Relaxed crystal structures

MnFeGaO4 (Imma), relaxed in r2SCAN:
{"group": "Imma", "cell": {"a": 5.958, "b": 5.967, "c": 8.499}, "sites": [["Mn", "4e", 0, 0.25, 0.6222], ["Fe", "4a", 0, 0, 0], ["Ga", "4c", 0.25, 0.25, 0.25], ["O", "8h", 0, 0.0271, 0.2399], ["O", "8i", 0.2304, 0.25, 0.0144]]}

CoGa2O4 (Fd-3m), relaxed in r2SCAN:
{"group": "Fd-3m", "origin": 2, "cell": {"a": 8.339}, "sites": [["Co", "8a", 0.125, 0.125, 0.125], ["Ga", "16d", 0.5, 0.5, 0.5], ["O", "32e", 0.2617, 0.2617, 0.2617]]}

NiGaCrO4 (P4122), relaxed in r2SCAN:
{"group": "P4_122", "cell": {"a": 5.843, "c": 8.245}, "sites": [["Ni", "4a", 0, 0.2479, 0], ["Ga", "4c", 0.2496, 0.2496, 0.375], ["Cr", "4b", 0.5, 0.2486, 0], ["O", "8d", 0.0131, 0.2578, 0.7513], ["O", "8d", 0.2576, 0.4907, 0.9912]]}

Y3Fe2Ga3O12 (Ia-3d), relaxed in r2SCAN:
{"group": "Ia-3d", "cell": {"a": 12.336}, "sites": [["Y", "24c", 0.125, 0, 0.25], ["Fe", "16a", 0, 0, 0], ["Ga", "24d", 0.375, 0, 0.25], ["O", "96h", 0.0279, 0.0569, 0.6515]]}

La2FeGaO6 (P21/c), relaxed in r2SCAN:
{"group": "P2_1/c", "cell": {"a": 5.542, "b": 5.547, "c": 9.591, "beta": 125.25}, "sites": [["La", "4e", 0.2566, 0.0286, 0.7502], ["Fe", "2a", 0, 0, 0], ["Ga", "2d", 0.5, 0, 0.5], ["O", "4e", 0.1783, 0.0129, 0.252], ["O", "4e", 0.2613, 0.7169, 0.0394], ["O", "4e", 0.3222, 0.2206, 0.0394]]}

La2FeGaO6 (P21/c), relaxed in r2SCAN:
{"group": "P2_1/c", "cell": {"a": 7.825, "b": 5.538, "c": 5.538, "beta": 90.03}, "sites": [["La", "4e", 0.2509, 0.4939, 0.0268], ["Fe", "2a", 0, 0, 0], ["Ga", "2b", 0.5, 0, 0], ["O", "4e", 0.2534, 0.573, 0.4878], ["O", "4e", 0.54, 0.7232, 0.2226], ["O", "4e", 0.9621, 0.719, 0.2182]]}
